Relaxed crystal structures

ZrV2 (Fd-3m), relaxed in PBE:
{"group": "Fd-3m", "origin": 2, "cell": {"a": 7.352}, "sites": [["Zr", "8b", 0.375, 0.375, 0.375], ["V", "16c", 0, 0, 0]]}
